Relaxed point defects in TiCoAl2Ru2 (P3m1)

Each is one defect in a periodic cell, named by the atoms that it adds and removes. Nearby atoms may have rearranged, and its site needn't be the most stable one. Unless it was free, the lattice is the bulk crystal's, which may come from another functional.

One Ti vacancy (Al28Co14Ru28Ti13, net moment 3.7 μB), relaxed in r2SCAN:
83
Lattice="-2.102 3.6408 10.2615 2.102 10.9224 0 -10.51 -3.6408 0" pbc="T T T"
Ti -6.31 3.648 0.003
Ti -2.115 3.65 0
Ti -4.201 7.287 0.001
Ti 0.001 7.277 0.004
Ti -8.389 0.013 0.1
Co -6.284 -1.224 0.871
Co -4.211 2.431 0.884
Co -0.037 2.41 0.89
Co -8.408 2.452 0.871
Co -6.307 6.075 0.888
Co -2.099 6.067 0.885
Co 0.002 9.707 0.878
Al -6.33 1.197 1.735
Al -2.115 1.21 1.703
Al 0.044 4.819 1.749
Al -8.409 4.859 1.716
Al -4.205 4.859 1.725
Al -2.098 8.494 1.718
Al -6.318 8.557 1.751
Ru -4.208 0.006 2.575
Ru -6.315 3.623 2.58
Ru -2.079 3.635 2.58
Ru -8.408 7.305 2.579
Ru -4.223 7.305 2.578
Ru 0.006 7.261 2.579
Ru -10.355 -1.122 3.381
Ti -8.394 2.341 3.407
Ti -4.194 2.442 3.446
Ti -6.314 6.052 3.445
Ti -2.122 6.081 3.443
Ti 0.013 9.701 3.438
Ti -4.263 9.768 3.409
Co -2.013 1.263 4.214
Co -8.411 4.814 4.247
Co -2.128 8.519 4.247
Co -10.537 1.208 4.276
Co -6.284 1.223 4.278
Co -4.209 4.86 4.26
Co -6.33 8.481 4.276
Al -8.424 -0.008 5.037
Al -6.307 3.636 5.109
Al -2.101 3.653 5.114
Al -8.405 7.27 5.114
Al -4.21 7.293 5.109
Al -0.004 7.28 5.118
Al -2.08 10.935 5.102
Ru -8.409 2.402 5.926
Ru -4.219 9.729 5.925
Ru 0.006 9.703 5.948
Ru -4.188 2.437 5.961
Ru -6.308 6.055 5.961
Ru -2.109 6.084 5.962
Ru -8.396 9.721 5.95
Al -10.509 1.225 6.839
Al -6.304 1.212 6.814
Al -8.415 4.84 6.819
Al -4.199 4.86 6.812
Al -6.307 8.496 6.825
Al -2.11 8.507 6.816
Al 0.019 12.141 6.8
Ru -10.516 3.645 7.71
Ru -6.308 3.635 7.663
Ru -2.091 3.651 7.677
Ru -8.407 7.286 7.676
Ru -4.209 7.288 7.673
Ru -6.307 10.922 7.663
Ru -2.088 10.925 7.66
Al -8.408 2.426 8.567
Al -4.204 2.429 8.575
Al -10.507 6.068 8.577
Al -6.317 6.065 8.581
Al -2.103 6.073 8.583
Al -8.402 9.721 8.586
Al -4.196 9.71 8.565
Ru -4.209 4.853 9.426
Ru -10.512 8.503 9.424
Ru -6.305 8.498 9.438
Ru -4.195 12.132 9.428
Ru -10.51 1.234 9.467
Ru -8.418 4.849 9.455
Ru -2.091 8.491 9.462
Ti -6.305 3.639 10.259
Ti -10.508 10.912 10.259

One Co vacancy (Al28Co13Ru28Ti14, net moment 0.2 μB), relaxed in r2SCAN:
83
Lattice="-2.102 3.6408 10.2615 2.102 10.9224 0 -10.51 -3.6408 0" pbc="T T T"
Ti -4.208 -0.004 0.001
Ti -6.31 3.646 0.009
Ti -2.094 3.637 0.008
Ti -4.204 7.284 0.003
Co -6.313 -1.216 0.89
Co -8.408 2.443 0.872
Co -4.202 2.427 0.886
Co 0.007 2.421 0.89
Co -6.306 6.075 0.894
Co -2.09 6.061 0.877
Co -0.013 9.702 0.869
Al -6.303 1.222 1.72
Al -2.111 1.21 1.718
Al -4.198 4.848 1.726
Al -8.409 4.858 1.716
Al 0.002 4.853 1.718
Al -6.306 8.494 1.72
Al -2.103 8.495 1.716
Ru -8.405 0.016 2.571
Ru -4.225 -0.01 2.581
Ru -2.082 3.627 2.582
Ru -6.305 3.664 2.583
Ru -8.425 7.276 2.57
Ru -4.191 7.272 2.572
Ru 0 7.282 2.572
Ti -8.405 2.439 3.449
Ti -4.204 2.426 3.446
Ti -0.012 9.706 3.449
Ti -10.473 -1.234 3.471
Ti -6.309 6.113 3.474
Ti -2.092 6.06 3.45
Ti -4.24 9.686 3.471
Co -10.507 1.208 4.257
Co -6.303 1.213 4.256
Co -2.103 1.217 4.255
Co -8.406 4.86 4.258
Co -4.206 4.853 4.258
Co -2.109 8.495 4.257
Al -8.406 0.031 5.11
Al -6.302 3.64 5.104
Al -2.104 3.637 5.103
Al -8.435 7.269 5.11
Al -4.179 7.265 5.111
Al 0 7.282 5.106
Al -2.104 10.926 5.102
Ru -8.404 2.443 5.951
Ru -4.204 2.428 5.954
Ru -6.306 6.057 5.97
Ru -2.091 6.056 5.952
Ru -8.417 9.714 5.968
Ru -4.195 9.714 5.967
Ru -0.015 9.704 5.95
Al -10.495 1.227 6.807
Al -6.312 1.229 6.806
Al -8.427 4.862 6.81
Al -4.188 4.851 6.809
Al -6.304 8.495 6.835
Al -2.098 8.476 6.807
Al -0.011 12.123 6.805
Ru -10.508 3.641 7.671
Ru -6.308 3.648 7.669
Ru -2.095 3.639 7.667
Ru -8.4 7.29 7.655
Ru -4.212 7.283 7.655
Ru -6.306 10.912 7.652
Ru -2.108 10.918 7.668
Al -8.408 2.426 8.572
Al -4.206 2.428 8.566
Al -10.506 6.071 8.567
Al -6.306 6.076 8.595
Al -2.105 6.068 8.572
Al -8.4 9.704 8.595
Al -4.211 9.703 8.589
Ru -10.509 1.212 9.431
Ru -8.408 4.859 9.438
Ru -4.204 4.853 9.435
Ru -10.511 8.499 9.429
Ru -2.098 8.494 9.433
Ru -4.21 12.133 9.429
Ru -6.303 8.495 9.45
Ti -10.509 3.639 10.259
Ti -2.101 3.642 10.257
Ti -2.102 10.922 10.258

One Ru vacancy (Al28Co14Ru27Ti14, net moment 2.7 μB), relaxed in r2SCAN:
83
Lattice="-2.102 3.6408 10.2615 2.102 10.9224 0 -10.51 -3.6408 0" pbc="T T T"
Ti -8.417 0.01 0.007
Ti -4.196 0.002 0.002
Ti -2.108 3.629 0.007
Ti -8.395 7.284 0.005
Ti -4.209 7.288 0.003
Ti -0.002 7.272 0.003
Co -6.303 -1.21 0.876
Co -8.406 2.428 0.877
Co -4.21 2.429 0.877
Co -0.002 2.427 0.88
Co -6.303 6.065 0.879
Co -2.105 6.067 0.879
Co 0.003 9.705 0.878
Al -6.306 1.216 1.714
Al -2.102 1.216 1.725
Al 0 4.849 1.723
Al -8.406 4.851 1.716
Al -4.209 4.855 1.714
Al -6.306 8.496 1.725
Al -2.099 8.496 1.716
Ru -8.406 -0.002 2.577
Ru -4.204 0.001 2.576
Ru -6.308 3.642 2.555
Ru -2.106 3.644 2.581
Ru -8.409 7.279 2.574
Ru -4.201 7.28 2.58
Ru 0.002 7.28 2.58
Ti -10.51 -1.22 3.444
Ti -8.408 2.424 3.443
Ti -4.207 2.427 3.443
Ti -6.31 6.071 3.44
Ti -4.201 9.711 3.445
Ti 0.004 9.71 3.443
Ti -2.101 6.069 3.451
Co -10.511 1.201 4.268
Co -6.307 1.216 4.256
Co -2.093 1.21 4.267
Co -8.407 4.863 4.264
Co -4.215 4.86 4.266
Co -6.313 8.489 4.267
Co -2.091 8.5 4.267
Al -8.397 -0.013 5.11
Al -10.501 3.635 5.118
Al -6.323 3.637 5.106
Al -2.11 3.634 5.118
Al -8.407 7.281 5.117
Al -4.204 7.293 5.118
Al -2.095 10.938 5.11
Ru -8.411 2.406 5.946
Ru -4.222 2.439 5.946
Ru -4.184 9.719 5.947
Ru -6.328 6.081 5.956
Ru -2.103 6.067 5.951
Ru -8.407 9.681 5.959
Ru 0.024 9.722 5.957
Al -10.514 1.214 6.823
Al -6.306 1.214 6.818
Al -8.41 4.83 6.787
Al -4.202 4.857 6.824
Al -6.284 8.505 6.787
Al -2.1 8.491 6.823
Al -0.019 12.149 6.788
Ru -2.092 3.623 7.677
Ru -10.5 3.657 7.676
Ru -6.316 3.661 7.669
Ru -4.224 7.281 7.677
Ru -6.318 10.904 7.672
Ru -2.079 10.922 7.671
Al -8.406 2.42 8.558
Al -4.21 2.429 8.558
Al -10.53 6.056 8.584
Al -6.286 6.056 8.584
Al -2.102 6.068 8.566
Al -8.408 9.732 8.585
Al -4.199 9.713 8.559
Ru -10.507 1.225 9.442
Ru -4.196 4.847 9.442
Ru -8.408 4.881 9.41
Ru -10.487 8.481 9.412
Ru -6.33 8.482 9.41
Ru -2.113 8.491 9.44
Ru -4.203 12.136 9.43
Ti -8.408 7.281 10.26

One Al vacancy (Al27Co14Ru28Ti14, net moment 2.3 μB), relaxed in r2SCAN:
83
Lattice="-2.102 3.6408 10.2615 2.102 10.9224 0 -10.51 -3.6408 0" pbc="T T T"
Ti -4.207 -0.005 0.001
Ti -6.307 3.647 0.004
Ti -2.093 3.637 0.004
Co -6.31 -1.217 0.889
Co -8.404 2.444 0.872
Co -4.201 2.431 0.88
Co 0.006 2.424 0.889
Co -6.3 6.073 0.887
Co -2.09 6.059 0.871
Co -0.011 9.702 0.871
Al -6.3 1.222 1.718
Al -2.109 1.211 1.716
Al -4.196 4.848 1.714
Al -8.406 4.856 1.715
Al 0.003 4.855 1.717
Al -6.304 8.495 1.718
Al -2.098 8.496 1.715
Ru -8.404 0.016 2.567
Ru -4.221 -0.008 2.581
Ru -2.082 3.629 2.579
Ru -6.302 3.661 2.58
Ru -8.42 7.275 2.566
Ru -4.189 7.273 2.564
Ru 0.002 7.282 2.574
Ti -4.201 2.427 3.448
Ti -10.476 -1.231 3.464
Ti -8.404 2.436 3.454
Ti -6.305 6.104 3.464
Ti -2.093 6.063 3.453
Ti -4.232 9.691 3.465
Ti -0.006 9.707 3.454
Co -10.505 1.204 4.26
Co -6.304 1.209 4.258
Co -2.094 1.216 4.256
Co -8.4 4.862 4.26
Co -4.206 4.858 4.256
Co -2.109 8.498 4.26
Al -8.404 -0.001 5.104
Al -6.302 3.642 5.107
Al -2.1 3.639 5.105
Al -8.405 7.283 5.105
Al -4.202 7.281 5.104
Al 0.002 7.282 5.108
Al -2.101 10.924 5.107
Ru -8.405 2.429 5.953
Ru -4.202 2.428 5.952
Ru -6.304 6.082 5.975
Ru -2.099 6.066 5.952
Ru -8.394 9.702 5.976
Ru -4.213 9.701 5.975
Ru 0.001 9.708 5.953
Al -10.502 1.223 6.81
Al -6.308 1.222 6.808
Al -8.415 4.857 6.813
Al -4.193 4.853 6.81
Co -6.303 8.494 6.767
Al -2.094 8.485 6.81
Al -0.004 12.128 6.808
Ru -10.505 3.641 7.668
Ru -6.305 3.643 7.667
Ru -2.098 3.641 7.664
Ru -8.378 7.3 7.655
Ru -4.229 7.297 7.654
Ru -6.306 10.889 7.651
Ru -2.102 10.921 7.667
Al -8.405 2.427 8.572
Al -4.204 2.428 8.569
Al -10.505 6.071 8.568
Al -6.304 6.063 8.587
Al -2.102 6.068 8.571
Al -8.409 9.711 8.588
Al -4.196 9.71 8.583
Ru -10.504 1.213 9.429
Ru -8.408 4.86 9.437
Ru -4.202 4.855 9.432
Ru -10.508 8.499 9.428
Ru -6.301 8.495 9.411
Ru -2.096 8.491 9.431
Ru -4.208 12.133 9.428
Ti -10.508 3.64 10.257
Ti -2.1 3.644 10.256
Ti -6.303 10.924 10.258
Ti -2.098 10.922 10.259
